Relaxed point defects in NiIr3Si2 (P-4m2)

Each is one defect in a periodic cell, named by the atoms that it adds and removes. Nearby atoms may have rearranged, and its site needn't be the most stable one. Unless it was free, the lattice is the bulk crystal's, which may come from another functional.

One interstitial He atom (HeIr6Ni2Si4), relaxed in r2SCAN with the lattice free:
13
Lattice="-3.9313 -3.9542 0 -3.9313 3.9542 0 3.9313 0 -5.5843" pbc="T T T"
He 1.968 -0.067 -4.357
Si 0.002 -2.044 -4.26
Si 0.002 1.911 -4.26
Ir -1.963 -2.007 -2.845
Ir -3.888 -0.067 -2.831
Ir -0.038 -0.067 -2.831
Ir -1.963 1.874 -2.845
Si -5.894 -0.067 -1.53
Si -1.963 -0.067 -1.393
Ni -3.96 -0.067 -0.086
Ir -5.894 1.83 -0.092
Ir -1.963 1.991 -0.092
Ni -3.898 3.888 -0.086

One interstitial N atom (Ir36NNi12Si24), relaxed in r2SCAN with the lattice free:
73
Lattice="7.8046 0 5.5811 15.6091 0 0 0 11.8173 0" pbc="T T T"
Ni 0.034 0.003 0.025
Ni 3.872 0.003 0.025
Ir 5.823 1.96 0.008
Ir 13.693 1.96 0.008
Ir 1.953 2.061 0.03
Ni 3.878 3.951 0.028
Ni 7.795 3.953 0.006
Ni 11.721 3.953 0.006
Ni 15.638 3.951 0.028
Ir 1.953 5.911 0.024
Ir 5.832 5.911 0.021
Ir 9.758 5.911 0.015
Ir 13.684 5.911 0.021
Ni 3.878 7.872 0.028
Ni 7.795 7.87 0.006
Ni 11.721 7.87 0.006
Ni 15.638 7.872 0.028
Ir 1.953 9.762 0.03
Ir 5.823 9.863 0.008
Ir 13.693 9.863 0.008
Si 7.786 2.02 1.348
Si 11.73 2.02 1.348
Si 7.786 9.803 1.348
Si 11.73 9.803 1.348
Si 3.915 2.006 1.445
Si 15.601 2.006 1.445
Si 3.904 5.911 1.424
Si 7.793 5.911 1.398
Si 11.723 5.911 1.398
Si 15.612 5.911 1.424
Si 3.915 9.817 1.445
Si 15.601 9.817 1.445
Ir 7.727 0.003 2.639
Ir 11.789 0.003 2.639
Ir 9.758 2.064 2.738
Ir 9.758 9.759 2.738
Ir 3.917 0.003 2.785
Ir 15.599 0.003 2.785
Ir 5.866 1.986 2.818
Ir 13.649 1.986 2.818
Ir 17.562 1.983 2.812
Ir 7.798 3.953 2.792
Ir 11.717 3.953 2.792
Ir 15.607 3.955 2.823
Ir 19.517 3.955 2.823
Ir 5.856 5.911 2.824
Ir 9.758 5.911 2.793
Ir 13.66 5.911 2.824
Ir 17.562 5.911 2.818
Ir 7.798 7.869 2.792
Ir 11.717 7.869 2.792
Ir 15.608 7.868 2.823
Ir 19.517 7.868 2.823
Ir 5.866 9.837 2.818
Ir 13.649 9.837 2.818
Ir 17.562 9.84 2.812
Si 9.758 0.003 3.681
Si 5.87 0.003 4.183
Si 13.646 0.003 4.183
Si 17.562 0.003 4.166
Si 13.647 3.947 4.222
Si 17.562 3.949 4.212
Si 21.478 3.947 4.222
Si 9.758 3.987 4.192
Si 9.758 7.836 4.192
Si 13.647 7.875 4.222
Si 17.562 7.874 4.212
Si 21.478 7.875 4.222
N 9.758 0.003 5.388
Ni 15.603 0.003 5.54
Ni 19.522 0.003 5.54
Ir 17.562 1.965 5.56
Ir 17.562 9.858 5.56

One interstitial B atom (BIr36Ni12Si24), relaxed in r2SCAN with the lattice free:
73
Lattice="7.8397 0 5.5541 15.6793 0 0 0 11.7422 0" pbc="T T T"
Ir 1.973 1.937 0.009
Ir 13.711 1.937 0.009
Ni 7.842 3.888 0
Ni 15.681 3.9 0.017
Ir 5.888 5.867 0
Ir 9.795 5.867 0
Ir 5.888 9.749 0
Ir 9.795 9.749 0
Ni 7.842 11.728 0
Ni 15.681 11.716 0.017
Si 15.681 1.937 1.343
Si 3.935 1.937 1.362
Si 11.749 1.937 1.362
Si 3.919 5.854 1.375
Si 7.842 5.85 1.385
Si 11.764 5.854 1.375
Si 15.681 5.867 1.355
Si 15.681 9.749 1.355
Si 3.919 9.762 1.375
Si 7.842 9.766 1.385
Si 11.764 9.762 1.375
Si 7.842 1.937 1.479
Ir 5.862 1.937 2.781
Ir 9.822 1.937 2.781
Ir 13.744 1.937 2.801
Ir 17.619 1.937 2.801
Ir 3.92 3.887 2.754
Ir 7.842 3.906 2.799
Ir 11.764 3.887 2.754
Ir 15.681 3.879 2.842
Ir 5.877 5.847 2.771
Ir 9.806 5.847 2.771
Ir 13.74 5.849 2.76
Ir 17.623 5.849 2.76
Ir 3.917 7.808 2.759
Ir 7.842 7.808 2.766
Ir 11.767 7.808 2.759
Ir 15.681 7.808 2.768
Ir 5.877 9.769 2.771
Ir 9.806 9.769 2.771
Ir 13.74 9.767 2.76
Ir 17.623 9.767 2.76
Ir 3.92 11.729 2.754
Ir 7.842 11.71 2.799
Ir 11.764 11.729 2.754
Ir 15.681 11.737 2.842
B 15.681 1.937 4.065
Si 9.812 3.893 4.173
Si 13.67 3.936 4.178
Si 17.693 3.936 4.178
Si 21.551 3.893 4.173
Si 5.875 7.808 4.154
Si 9.808 7.808 4.154
Si 13.717 7.808 4.151
Si 17.646 7.808 4.151
Si 9.812 11.723 4.173
Si 13.67 11.68 4.178
Si 17.693 11.68 4.178
Si 21.551 11.723 4.173
Ir 13.817 1.937 5.541
Ir 17.546 1.937 5.541
Ir 9.807 5.852 5.545
Ir 21.556 5.852 5.545
Ni 7.842 7.808 5.528
Ni 11.762 7.808 5.541
Ni 15.681 7.808 5.538
Ni 19.601 7.808 5.541
Ir 9.807 9.764 5.545
Ir 21.556 9.764 5.545
Ni 11.768 3.885 5.552
Ni 19.595 3.885 5.552
Ni 11.768 11.731 5.552
Ni 19.595 11.731 5.552

One interstitial O atom (Ir36Ni12OSi24), relaxed in r2SCAN with the lattice free:
73
Lattice="-7.8919 0 5.5626 15.7841 0 0.0003 0 11.7282 0" pbc="T T T"
Ir 1.764 1.942 0.033
Ir 6.109 1.942 0.033
Ir 9.901 1.942 0.026
Ir 13.756 1.942 0.027
Ni 7.914 3.891 0.008
Ni 11.828 3.906 0.043
Ni 15.743 3.891 0.008
Ni 3.938 3.962 0.027
Ir 1.965 5.867 0.01
Ir 5.908 5.867 0.01
Ir 9.86 5.862 0.013
Ir 13.798 5.862 0.013
Ni 11.829 7.806 0.01
Ir 1.965 9.746 0.01
Ir 5.908 9.746 0.01
Ir 9.86 9.751 0.013
Ir 13.798 9.751 0.013
Ni 3.938 11.651 0.027
Ni 7.914 11.722 0.008
Ni 11.828 11.707 0.043
Ni 15.743 11.722 0.008
O 3.936 1.942 0.119
Si -0.11 1.942 1.435
Si 7.983 1.942 1.435
Si 11.829 1.942 1.44
Si -0.013 5.863 1.381
Si 3.937 5.875 1.403
Si 7.886 5.863 1.381
Si 11.829 5.859 1.4
Si -0.013 9.75 1.381
Si 3.937 9.737 1.403
Si 7.886 9.75 1.381
Si 11.829 9.753 1.4
Si 3.937 1.942 1.8
Ir -2.008 1.942 2.835
Ir 1.892 1.942 2.824
Ir 5.982 1.942 2.824
Ir 9.881 1.942 2.835
Ir -3.955 3.915 2.827
Ir -0.01 3.914 2.789
Ir 7.884 3.914 2.789
Ir -1.982 5.863 2.78
Ir 1.955 5.857 2.785
Ir 5.918 5.857 2.785
Ir 9.856 5.863 2.78
Ir -3.955 7.806 2.806
Ir -0.006 7.806 2.787
Ir 3.937 7.806 2.807
Ir 7.879 7.806 2.787
Ir -1.982 9.749 2.78
Ir 9.856 9.75 2.78
Ir 1.955 9.756 2.785
Ir 5.918 9.756 2.785
Ir -3.955 11.698 2.827
Ir -0.01 11.698 2.789
Ir 7.884 11.698 2.789
Ir 3.937 3.965 2.87
Ir 3.937 11.647 2.87
Si -1.954 3.925 4.177
Si 1.95 3.913 4.21
Si 5.923 3.913 4.21
Si 9.828 3.925 4.177
Si -1.971 7.806 4.175
Si 1.96 7.806 4.182
Si 5.913 7.806 4.182
Si 9.844 7.806 4.175
Si -1.954 11.687 4.177
Si 1.95 11.699 4.21
Si 5.923 11.7 4.21
Si 9.828 11.688 4.177
Ni -3.956 7.806 5.561
Ni -0.013 7.806 5.559
Ni 7.885 7.806 5.559
